Relaxed structures from a DFT study of the asymmetric 46.8° grain boundary (1 -12 8)/(14 -3 2) (Σ19) in fluorite CoSi2

They can include metastable forms and reference structures, such as a clean host or a free molecule. Learned potentials proposed many of the starting structures, and made any amorphous part.

A form of the boundary (160 Co and 320 Si atoms), relaxed in r2SCAN:
480
Lattice="11.276 0 -0.003 -5.0115 18.1128 0.0169 -2.1721 -7.9646 29.8241" pbc="T T T"
Co -2.144 14.02 0.022
Si 4.07 3.648 0.08
Si 4.707 13.605 0.113
Si 6.535 2.786 0.26
Si 7.228 12.736 0.291
Co 2.196 2.338 0.363
Si -1.529 11.846 0.444
Co 2.838 12.309 0.394
Si 9.036 1.949 0.467
Si 0.964 10.988 0.612
Si 0.329 1.048 0.685
Co 7.856 10.565 0.68
Co 7.193 0.62 0.818
Si 3.445 10.117 0.759
Si 2.815 0.19 0.914
Si 5.957 9.274 0.92
Co 1.57 8.808 0.997
Si 8.446 8.382 1.077
Si 0.318 17.422 1.122
Si -0.33 7.523 1.249
Co -4.074 16.996 1.224
Co 6.549 7.097 1.314
Si 2.192 6.632 1.392
Si 2.838 16.581 1.39
Co 0.3 5.335 1.62
Si 4.669 5.777 1.562
Si 5.311 15.706 1.57
Si 7.15 4.925 1.699
Si -3.416 14.845 1.732
Co 0.973 15.277 1.73
Si 9.68 4.064 1.894
Si -0.919 13.975 1.945
Co 5.305 3.607 2.033
Si 0.938 3.187 2.097
Co 5.971 13.555 2.065
Si 1.636 13.113 2.184
Si 3.449 2.288 2.297
Si 4.073 12.265 2.331
Co 10.295 1.889 2.359
Si 6.596 11.357 2.425
Co -0.258 11.815 2.374
Si 5.912 1.447 2.521
Si -2.187 10.525 2.622
Si 0.308 9.614 2.748
Co 4.702 10.088 2.681
Si 8.435 0.567 2.752
Si 10.909 -0.255 2.865
Co 4.061 0.101 2.866
Si 2.806 8.778 2.931
Co -1.596 8.344 3.021
Si 5.31 7.912 3.067
Si -2.816 16.922 3.13
Co 3.443 6.592 3.335
Si 7.767 7.084 3.257
Si -0.979 6.16 3.352
Si -0.295 16.076 3.448
Co 4.09 16.503 3.409
Si 1.55 5.307 3.55
Co 8.376 4.899 3.613
Co -2.199 14.768 3.722
Si 2.188 15.255 3.657
Si 4.102 4.457 3.809
Si 4.752 14.365 3.807
Si -4.021 13.464 3.91
Si 8.986 2.743 4.008
Co 2.236 3.14 4.036
Si 6.515 3.595 3.973
Si -1.539 12.585 4.091
Si 0.34 1.842 4.209
Co 2.94 13.096 4.23
Si 0.957 11.76 4.299
Si 3.417 10.848 4.419
Co -3.463 11.334 4.42
Si 2.784 0.988 4.534
Co 7.107 1.372 4.478
Si 5.874 10.122 4.643
Co 1.536 9.594 4.68
Co 0.841 -0.392 4.777
Si 5.234 0.045 4.787
Si -2.819 9.122 4.789
Si -0.365 8.296 4.947
Si 2.126 7.415 5.032
Si 7.841 -0.724 5.052
Co 6.519 7.931 5.057
Co 0.251 6.121 5.278
Si 4.625 6.665 5.258
Si 7.188 5.709 5.367
Si 5.227 16.47 5.425
Si -1.656 4.884 5.519
Si -3.21 15.769 5.539
Si -0.943 14.702 5.598
Co 0.947 16.075 5.614
Si 0.967 3.988 5.697
Si 1.459 13.878 5.678
Co -0.957 2.74 5.837
Co 5.369 4.509 5.859
Si 3.418 3.104 6.005
Si 5.845 2.36 6.112
Co -0.353 12.479 6.072
Si -2.135 11.131 6.191
Si 6.58 11.987 6.216
Si -0.451 0.603 6.274
Si 8.436 1.636 6.259
Co 4.511 11.016 6.395
Si 6.315 14.376 6.365
Co 4.081 0.951 6.506
Si 0.275 10.237 6.477
Si 5.065 8.815 6.583
Si 2.032 -0.102 6.66
Si 3.622 13.238 6.716
Co 6.576 0.308 6.777
Si 7.837 7.589 6.836
Si 2.638 9.691 6.783
Co -1.61 9.036 6.854
Co 3.574 -1.723 7.112
Si -1.017 6.842 7.093
Co 3.199 7.478 7.074
Co 9.047 -0.459 7.155
Si 3.857 5.381 7.211
Si 1.368 6.076 7.228
Si 2.658 15.865 7.181
Co 8.349 5.517 7.397
Si 0.277 2.579 7.63
Si -2.009 3.557 7.702
Si 1.122 12.729 7.74
Co 2.102 3.863 7.816
Co 4.685 15.077 7.823
Co 7.099 2.983 7.929
Si 0.425 15.54 8.05
Si -1.482 12.47 8.151
Co 0.418 0.393 8.285
Si 6.198 5.142 8.276
Co 2.97 11.646 8.286
Si 4.808 -0.179 8.357
Co 1.086 8.608 8.412
Si 7.931 1.033 8.541
Si 4.015 2.319 8.541
Si -3.376 9.148 8.472
Si -3.96 11.5 8.491
Si -2.056 14.755 8.544
Co -0.558 5.206 8.744
Si 5.259 8.085 8.773
Si -4.665 14.154 8.933
Co 6.905 -1.016 9.004
Si 2.274 -0.84 8.963
Si 4.864 10.706 9.04
Si -0.262 -1.513 9.346
Co 7.181 7.055 9.268
Si 1.753 1.774 9.446
Si 3.581 4.739 9.364
Si 2.871 7.521 9.396
Co -1.978 10.559 9.356
Si 4.163 13.329 9.411
Co -0.032 13.777 9.359
Si 2.302 10.035 9.747
Co 5.432 3.656 9.842
Si 8.671 -2.254 9.89
Si 1.115 4.271 9.869
Si 0.498 6.85 9.925
Si -0.848 1.02 9.998
Co 3.618 0.67 10.102
Si 1.796 12.552 10.108
Co 1.642 -2.598 10.206
Si -1.301 3.55 10.215
Si -2.1 6.075 10.237
Si -0.17 9.384 10.183
Co 6.101 12.317 10.182
Si 6.181 -2.802 10.524
Si 7.358 2.778 10.549
Co 4.244 9.025 10.507
Si 8.017 0.163 10.646
Si -2.673 8.629 10.715
Si -0.741 11.972 10.661
Si 5.497 -0.351 10.9
Si 6.689 5.368 10.913
Co 2.411 5.808 10.875
Si -3.27 11.277 11.129
Si -1.415 14.54 11.056
Co 0.484 2.518 11.17
Co 2.989 14.152 11.239
Co -1.394 -0.788 11.267
Si 6.141 7.913 11.266
Si 4.851 2.111 11.394
Si 2.948 -1.084 11.478
Co 1.088 10.866 11.482
Co -0.853 7.602 11.563
Si -3.955 13.765 11.571
Co -2.705 4.326 11.742
Si 4.293 4.635 11.679
Si 5.481 10.579 11.665
Si 2.367 1.44 11.928
Si 0.494 -1.787 12.02
Si 3.655 7.346 11.972
Si 4.873 13.089 12.045
Co 6.767 1.141 12.145
Co 4.88 -2.07 12.247
Si 1.764 4.062 12.299
Si 2.995 9.849 12.273
Co -3.909 9.483 12.439
Co -2.049 12.772 12.377
Si -0.142 0.738 12.486
Si 1.034 6.602 12.524
Si 9.214 -2.508 12.588
Co 5.528 6.228 12.705
Si 2.347 12.418 12.667
Si -0.838 3.349 12.818
Si 0.434 9.117 12.796
Si -1.446 5.873 12.974
Si 6.757 -3.157 13.067
Si 8.642 0.069 13.055
Co 3.61 2.975 13.088
Si -0.164 11.718 13.21
Co -0.167 -3.539 13.343
Co 1.746 -0.305 13.265
Si 8.004 2.666 13.322
Si -2.056 8.427 13.36
Si 6.118 -0.6 13.522
Co 4.252 11.382 13.452
Si 7.375 5.163 13.568
Si -0.781 14.272 13.609
Co 2.344 8.122 13.663
Si -2.678 10.998 13.7
Si 5.508 1.947 13.906
Co 0.421 4.875 13.946
Si 6.756 7.767 13.88
Si 3.648 -1.304 14.059
Co -1.422 1.605 14.199
Si 4.922 4.514 14.173
Si 6.132 10.311 14.236
Si -3.27 13.582 14.15
Co 7.975 -1.66 14.353
Si 3 1.225 14.45
Co 1.094 13.225 14.434
Si 4.24 7.047 14.469
Co -0.813 9.957 14.549
Si 1.077 -2.032 14.605
Si 5.477 12.864 14.713
Si 2.316 3.807 14.793
Co -2.68 6.682 14.756
Si 3.617 9.642 14.831
Si 0.467 0.531 15
Si 1.768 6.367 15.038
Si -1.392 -2.69 15.118
Co 6.764 3.492 15.075
Si 3.007 12.205 15.226
Co 4.897 0.216 15.281
Co 2.991 -3.051 15.396
Si -0.156 3.127 15.362
Si 1.085 8.949 15.381
Co -3.891 11.833 15.477
Si -2.047 -0.137 15.594
Co 5.507 8.569 15.632
Si 7.354 -3.408 15.68
Si -0.838 5.66 15.657
Si 0.436 11.478 15.771
Si -2.672 2.407 15.95
Co 3.663 5.299 15.884
Si -1.424 8.227 15.924
Si 6.763 -0.824 16.13
Si 4.865 -4.098 16.222
Co 1.741 2.052 16.167
Si -3.29 5.011 16.262
Si -2.033 10.774 16.309
Co -0.167 -1.208 16.378
Co 9.263 -4.4 16.471
Si 6.14 1.746 16.47
Si -3.919 7.508 16.509
Si 4.248 -1.544 16.62
Co 2.339 10.478 16.565
Co 0.474 7.199 16.743
Si -4.558 10.105 16.775
Si -2.673 13.331 16.764
Si 5.53 4.3 16.856
Si 3.651 1.057 17.034
Si 4.922 6.825 17.012
Co -1.443 3.946 17.125
Si 1.737 -2.244 17.164
Si -5.13 12.682 17.242
Si 3.05 3.572 17.306
Si 4.226 9.436 17.344
Co 7.993 0.691 17.392
Co 6.133 -2.599 17.453
Si 2.321 6.111 17.531
Si 1.09 0.325 17.558
Co -0.796 12.244 17.583
Co -2.683 9.032 17.685
Si -0.788 -2.915 17.785
Si 3.59 11.961 17.81
Si 0.43 2.828 17.858
Si 1.717 8.734 17.902
Co 6.789 5.847 18.088
Si -1.397 -0.405 18.165
Si -0.208 5.539 18.152
Si 8.039 -3.591 18.26
Co 2.996 -0.692 18.349
Co 4.937 2.572 18.268
Si -0.767 8.063 18.436
Si 1.136 11.258 18.352
Co 1.095 -3.978 18.592
Si -2.057 2.261 18.565
Co 5.478 10.962 18.563
Si 7.354 -1.103 18.701
Co 3.6 7.656 18.66
Si 5.499 -4.366 18.774
Si -2.604 4.806 18.918
Si -1.413 10.525 18.931
Co 1.673 4.366 18.956
Si 6.757 1.545 19.115
Si 4.826 -1.799 19.169
Si -3.933 10.01 19.184
Si 2.915 -5.137 19.289
Co -0.16 1.148 19.323
Si -3.274 7.396 19.281
Co -2.017 -2.143 19.648
Si 4.254 0.79 19.647
Si 6.185 4.099 19.594
Si 5.385 6.624 19.616
Co 2.443 12.772 19.625
Si 2.288 -2.379 19.723
Co 0.466 9.504 19.728
Si 4.933 9.154 19.832
Si 3.586 3.324 19.905
Si -4.587 12.428 19.941
Si 2.97 5.903 19.961
Co -1.348 6.518 19.988
Si 1.782 0.139 20.083
Si -0.079 -3.155 20.419
Si 1.214 2.653 20.435
Si 2.332 8.4 20.384
Co 4.116 -3.603 20.471
Co 6.063 -0.385 20.474
Si 0.503 5.434 20.467
Si 4.346 11.687 20.484
Co -3.097 3.119 20.562
Si -0.78 -0.532 20.79
Co -2.82 11.19 20.827
Si 8.75 -3.98 20.897
Si 1.811 11.014 20.867
Si -1.175 2.089 21.057
Co 4.642 4.968 21.086
Si 6.141 -4.581 21.286
Si 8.045 -1.326 21.339
Si 0.069 7.855 21.29
Si -3.847 9.141 21.289
Si 7.461 1.026 21.358
Co 2.999 1.566 21.418
Co 1.114 -1.472 21.545
Co 3.667 9.781 21.545
Si -0.724 10.353 21.473
Si -2.114 5.032 21.555
Si 5.566 -2.296 21.68
Si 3.659 -5.366 21.78
Co -3.015 7.191 21.901
Co -0.601 -4.904 22.007
Co 1.983 6.311 22.015
Si 2.962 -2.556 22.09
Si 6.093 6.616 22.129
Si 3.807 7.595 22.2
Co -4.265 4.656 22.433
Si 1.426 -5.692 22.649
Si 2.717 4.098 22.602
Si 0.227 4.792 22.62
Si 5.101 3.332 22.737
Co -4.963 10.633 22.675
Co 0.51 11.897 22.718
Co 0.885 2.696 22.757
Si 1.447 0.482 23.047
Co 5.695 1.138 22.976
Si -3.753 2.585 22.994
Si 0.462 -3.065 23.115
Co -2.491 9.866 23.053
Si -0.981 1.359 23.247
Si 2.053 10.275 23.17
Co 0.003 9.223 23.324
Co -0.427 -0.842 23.436
Si 3.809 -0.064 23.354
Si -2.231 -4.202 23.465
Si -2.496 -1.813 23.615
Si 6.219 -0.957 23.639
Si -4.351 8.538 23.572
Si 4.535 9.571 23.557
Si -1.76 7.813 23.718
Co 4.437 -2.305 23.758
Si 0.666 7.07 23.825
Co -1.285 5.664 23.971
Co 5.042 7.433 23.994
Si 3.117 6.186 24.134
Co 3.138 -5.901 24.216
Si 5.027 -4.528 24.232
Si 2.625 -3.704 24.152
Si 7.294 -5.595 24.292
Si 5.74 5.29 24.311
Si -1.142 -6.296 24.406
Si -3.104 4.464 24.463
Si -0.54 3.509 24.572
Co 3.833 4.052 24.553
Co -2.434 2.243 24.773
Si 1.958 2.758 24.798
Si -3.756 10.898 24.779
Si 4.449 1.878 24.883
Si 6.903 1.052 25.042
Si -1.15 10.128 25.043
Co 3.243 10.565 25.053
Si -1.79 0.052 25.187
Co 2.549 0.58 25.15
Si 1.3 9.185 25.296
Co 7.547 -1.16 25.41
Si 0.667 -0.674 25.411
Co -3.023 8.801 25.352
Si 3.127 -1.586 25.532
Co 1.145 -2.922 25.601
Si 3.745 8.332 25.622
Si 5.623 -2.411 25.739
Co 1.848 7.034 25.794
Si -4.902 7.431 25.823
Si 8.105 -3.291 25.921
Si -2.43 6.579 25.857
Si -0.668 -4.191 26.023
Si -0.018 5.717 26.021
Co 6.283 -4.595 26.109
Si 1.896 -5.082 26.174
Co -4.291 5.275 26.218
Si 2.535 4.867 26.281
Co -0.006 -6.329 26.422
Si 4.379 -5.903 26.382
Co 0.641 3.582 26.496
Si 5.063 4.014 26.478
Si -3.683 3.09 26.574
Si 6.9 -6.748 26.7
Co 5.68 1.83 26.809
Si -1.226 2.261 26.763
Si 1.279 1.396 26.899
Co 0.023 10.073 26.964
Si -6.824 10.429 26.966
Co -0.618 0.086 27.149
Si 3.776 0.56 27.083
Si -4.351 9.606 27.078
Si 6.272 -0.352 27.208
Si -1.827 8.726 27.309
Si -2.512 -1.183 27.405
Si 0.012 -2.091 27.5
Co 4.343 -1.641 27.456
Si 0.635 7.886 27.533
Co -6.21 8.285 27.471
Si 2.448 -2.94 27.647
Si 3.147 6.986 27.733
Co -1.887 -3.381 27.765
Co -1.221 6.567 27.798
Si 5.004 -3.802 27.885
Si -5.596 6.11 27.936
Co 3.111 -5.103 28.1
Si 7.5 -4.671 28.098
Si -3.065 5.249 28.131
Co 3.784 4.839 28.211
Si -1.227 -5.532 28.26
Si -0.585 4.397 28.269
Si 1.246 -6.408 28.44
Si 1.892 3.542 28.438
Co -2.465 3.077 28.517
Co 8.158 -6.822 28.606
Si 4.414 2.651 28.581
Si 3.766 -7.248 28.709
Co 2.515 1.366 28.834
Si -4.361 1.792 28.753
Si -1.873 0.9 28.911
Si 1.269 9.984 28.916
Co -3.108 9.554 29.013
Si 0.64 0.057 29.072
Si 3.755 9.125 29.145
Si 3.12 -0.815 29.218
Co -3.771 -0.391 29.151
Co 1.246 -2.135 29.436
Si 5.614 -1.672 29.387
Si -4.951 8.225 29.363
Si -3.144 -2.562 29.539
Co 1.888 7.836 29.468
Si -2.45 7.388 29.57
Si -0.623 -3.432 29.717
Co 6.228 -3.847 29.808
Si 0.014 6.526 29.75
